Relaxed structures from a DFT study of an N dangling bond (backed by two Si and one Ga) near the interface of Si3N4 on the polar faces of Al0.25Ga0.75N

They can include metastable forms and reference structures, such as a clean host or a free molecule. Learned potentials proposed many of the starting structures, and made any amorphous part.

A reaction's end (Al20Ga55H22N146Si50, charge +1), relaxed in r2SCAN:
293
Lattice="11.4786 0 0 -0.4415 11.4701 0 -0.3003 -0.2072 23.7841" pbc="T T T"
H 7.26 10.319 0.017
N 10.195 1.2 0.473
N 0.039 6.63 0.538
N 9.17 4.405 0.679
N 6.987 1.98 0.774
N 3.831 2.716 0.831
N 0.746 3.521 0.838
N 6.085 5.026 0.76
N 2.123 8.9 0.83
N 10.559 9.681 0.81
N 4.301 11.083 0.775
N 8.298 7.37 0.913
N 5.239 8.043 0.899
N 1.634 0.421 0.95
N 3.094 5.804 0.956
N 7.463 10.423 1
Ga 8.736 2.498 1.246
Ga 10.132 7.86 1.329
Al 9.244 10.966 1.31
Ga 6.536 0.279 1.427
Ga 3.364 0.896 1.442
Al 0.393 1.684 1.358
Ga 5.689 3.189 1.399
Ga 10.945 4.872 1.402
Ga 7.833 5.572 1.444
Al 4.77 6.273 1.446
Ga 1.779 7.058 1.376
Al 0.833 10.182 1.408
Ga 2.571 4.086 1.459
Ga 6.983 8.633 1.54
Ga 3.899 9.331 1.492
N 8.786 2.515 3.246
N 9.223 10.938 3.224
N 0.356 1.755 3.267
N 10.961 4.846 3.309
N 10.099 7.844 3.284
N 0.858 10.079 3.314
N 6.523 0.209 3.368
N 3.486 0.956 3.38
N 5.66 3.321 3.352
N 2.574 4.06 3.4
N 7.82 5.548 3.362
N 4.818 6.329 3.362
N 1.734 7.113 3.362
N 6.943 8.614 3.445
N 3.893 9.322 3.414
Ga 1.68 0.446 3.925
Ga 10.092 1.241 3.94
Ga 6.995 2.014 3.936
Ga 9.196 4.287 3.95
Al 3.039 5.832 3.929
Ga 10.541 9.651 3.926
Ga 3.902 2.755 3.987
Ga 0.8 3.519 3.966
Al 6.084 5.057 3.972
Ga -0.038 6.612 3.987
Ga 8.328 7.344 3.974
Al 5.212 8.081 4.012
Al 2.135 8.86 3.994
Ga 7.452 10.435 3.967
Ga 4.342 11.144 4.034
N 2.996 5.849 5.847
N 1.689 0.462 5.891
N 10.093 1.23 5.887
N 6.984 1.96 5.901
N 3.893 2.752 5.925
N 0.773 3.548 5.916
N 9.246 4.301 5.895
N 6.101 5.045 5.856
N -0.033 6.563 5.933
N 8.331 7.361 5.907
N 5.187 8.131 5.889
N 2.16 8.854 5.892
N 10.531 9.654 5.874
N 7.418 10.457 5.915
N 4.365 11.131 5.981
Al 6.544 0.214 6.531
Ga 8.759 2.5 6.515
Ga 5.667 3.261 6.535
Ga 2.57 4.055 6.517
Al 10.976 4.808 6.513
Ga 7.869 5.559 6.495
Ga 4.772 6.323 6.519
Al 1.717 7.099 6.491
Ga 10.108 7.877 6.527
Ga 6.974 8.646 6.503
Al 3.889 9.367 6.524
Ga 0.825 10.145 6.548
Ga 9.206 10.92 6.541
Ga 3.45 0.965 6.563
Ga 0.378 1.74 6.556
N 6.532 0.218 8.432
N 10.983 4.802 8.404
N 7.822 5.554 8.431
N 1.724 7.098 8.382
N 6.942 8.628 8.444
N 3.918 9.332 8.414
N 3.419 1.004 8.524
N 0.414 1.709 8.524
N 8.756 2.502 8.456
N 5.628 3.285 8.495
N 2.617 4.014 8.474
N 4.826 6.318 8.479
N 10.099 7.912 8.465
N 0.839 10.192 8.518
N 9.206 10.921 8.486
Ga 9.196 4.312 9.025
Al 6.106 5.033 9.049
Ga -0.046 6.61 9.021
Ga 8.31 7.362 9.009
Al 5.221 8.095 9.028
Ga 10.085 1.234 9.122
Ga 6.98 1.996 9.092
Al 3.894 2.757 9.099
Ga 0.839 3.536 9.098
Ga 3.021 5.819 9.085
Ga 2.147 8.863 9.109
Ga 7.427 10.412 9.087
Ga 4.308 11.137 9.067
Al 1.711 0.455 9.159
Ga 10.544 9.696 9.19
N 9.191 4.315 10.949
N -0.019 6.65 10.947
N 8.337 7.38 10.922
N 5.207 8.088 10.919
N 3.896 2.766 11.008
N 6.128 5.001 10.95
N 2.972 5.848 11.045
N 7.42 10.414 11.037
N 4.255 11.053 11.009
N 1.67 0.46 11.081
N 10.083 1.308 11.062
N 7.035 1.98 11.066
N 0.83 3.543 11.081
N 2.173 8.809 11.084
N 10.535 9.751 11.185
Ga 10.959 4.878 11.515
Ga 4.791 6.278 11.547
Ga 6.465 0.168 11.597
Al 0.366 1.767 11.592
Al 8.788 2.575 11.59
Ga 5.67 3.224 11.617
Ga 7.865 5.622 11.576
Ga 10.093 7.911 11.584
Ga 6.985 8.608 11.552
Al 3.922 9.272 11.6
Ga 3.455 0.96 11.714
Al 1.667 7.074 11.667
Ga 2.605 4.062 11.754
Ga 0.911 10.12 11.84
Ga 9.104 11.049 11.839
H 0.378 1.822 13.176
H 0.105 0.173 13.259
H 3.618 1.112 13.286
N 6.04 0.019 13.434
N 8.92 2.97 13.39
N 6.981 8.294 13.45
H 10.813 10.977 13.391
N 10.785 5.204 13.45
N 8.073 5.792 13.503
N 5.018 6.104 13.461
N 10.001 7.808 13.487
N 1.413 7.122 13.558
N 4.065 8.682 13.563
N 8.905 0.086 13.654
N 2.967 4.293 13.681
N 5.571 3.136 13.75
N 1.572 9.787 13.849
H 6.555 3.374 13.939
H -0.034 4.528 13.866
Si 9.137 4.571 13.948
Si 8.402 7.439 14.011
Si 5.5 7.628 14.046
H 4.262 9.621 13.953
Si -0.212 6.83 14.12
Si 4.592 4.648 14.23
H 0.451 2.698 14.283
Si 2.398 8.328 14.324
Si 6.987 11.178 14.43
Si 5.638 1.346 14.473
Si 8.846 1.654 14.481
N 0.54 3.419 15.022
Si 2.141 3.938 15.148
Si 0.879 10.563 15.142
N 7.257 1.378 15.16
N 1.493 0.783 15.368
N 9.199 4.342 15.618
N 10.672 10.583 15.608
N 10.081 1.825 15.735
N 3.325 2.764 15.716
N 8.48 7.875 15.718
N 4.647 0.492 15.778
N 5.708 7.646 15.759
N 6.574 10.179 15.758
N -0.374 6.802 15.877
Si 10.593 3.443 16.029
N 4.718 4.832 15.959
N 2.83 8.032 16.021
Si -0.163 0.758 16.123
Si 2.993 1.171 16.114
H 9.073 5.146 16.216
N 1.955 5.279 16.27
Si 7.047 8.606 16.288
Si 4.538 3.345 16.845
Si 9.818 7.606 16.76
Si 4.397 7.92 16.757
N 1.322 10.036 16.793
Si 5.285 10.876 16.76
H 6.429 2.071 16.927
Si 0.484 5.75 17.019
Si 3.452 5.403 17.071
Si -0.331 10.196 17.209
N 4.257 9.577 17.373
N 11.066 4.201 17.474
Si 2.53 9.158 17.481
N 5.684 2.351 17.576
H 6.819 6.046 17.686
N 2.569 1.362 17.771
N 10.335 8.904 17.838
N -0.135 0.326 17.886
N 9.407 6.445 17.949
N 6.855 0.12 18.03
N 4.075 6.703 17.966
N 7.085 8.774 18.006
H 1.876 0.696 18.093
N 3.492 4.001 18.055
H 8.741 2.134 18.511
N 0.612 6.735 18.462
Si 7.934 5.993 18.643
Si 7.376 10.362 18.74
Si 2.666 2.728 18.796
Si 10.059 3.881 18.91
Si 5.911 1.266 19.012
N 9.635 2.203 18.99
N 8.358 4.431 19.197
Si 10.568 6.514 19.24
N 2.122 8.837 19.207
Si 10.359 0.684 19.29
N 8.979 10.668 19.374
Si 10.111 9.293 19.524
Si 6.508 8.128 19.573
Si 4.287 6.279 19.691
N 4.98 -0.075 19.809
N 1.306 3.024 19.834
Si 1.613 7.259 19.811
N 10.934 4.973 19.938
N 3.829 2.289 19.954
N 5.43 4.899 20.015
N 2.576 5.852 20.136
N 7.502 6.862 20.099
N 4.901 7.924 20.134
N 6.404 2.477 20.218
N 9.902 7.766 20.197
N 6.642 9.754 20.177
Si 7.116 4.046 20.295
N 2.142 0.317 20.356
Si 1.721 10.061 20.444
Si 1.131 4.649 20.479
N -0.023 9.882 20.475
Si 3.774 0.734 20.646
Si 4.896 3.367 20.606
Si 4.787 9.731 20.668
Si 1.124 1.587 20.914
N 10.986 0.93 21.007
H -0.38 10.7 20.988
Si 8.69 7.366 21.336
N 0.71 7.36 21.422
H 0.178 8.23 21.387
N 3.139 9.879 21.536
Si 7.262 10.093 21.778
N 8.365 0.281 22.018
N 7.346 4.317 22.033
N 0.778 4.824 22.19
N 9.547 6.019 22.218
N 8.2 8.741 22.182
N 4.073 0.943 22.323
N 4.501 3.645 22.259
N 5.531 10.148 22.266
H 7.564 0.819 22.373
Si 9.804 1.253 22.382
N 1.664 2.287 22.4
N 10.107 3.033 22.377
H 5.467 6.136 22.385
Si -0.164 6.236 22.509
Si 8.955 4.398 22.693
Si 5.762 4.748 22.794
Si 4.051 10.831 22.814
Si 3.422 2.41 22.898
Si 0.365 3.344 22.9
H 1.9 8.671 23.592
H 10.204 9.449 23.57
H 7.937 7.325 23.687
H 4.971 7.899 23.663
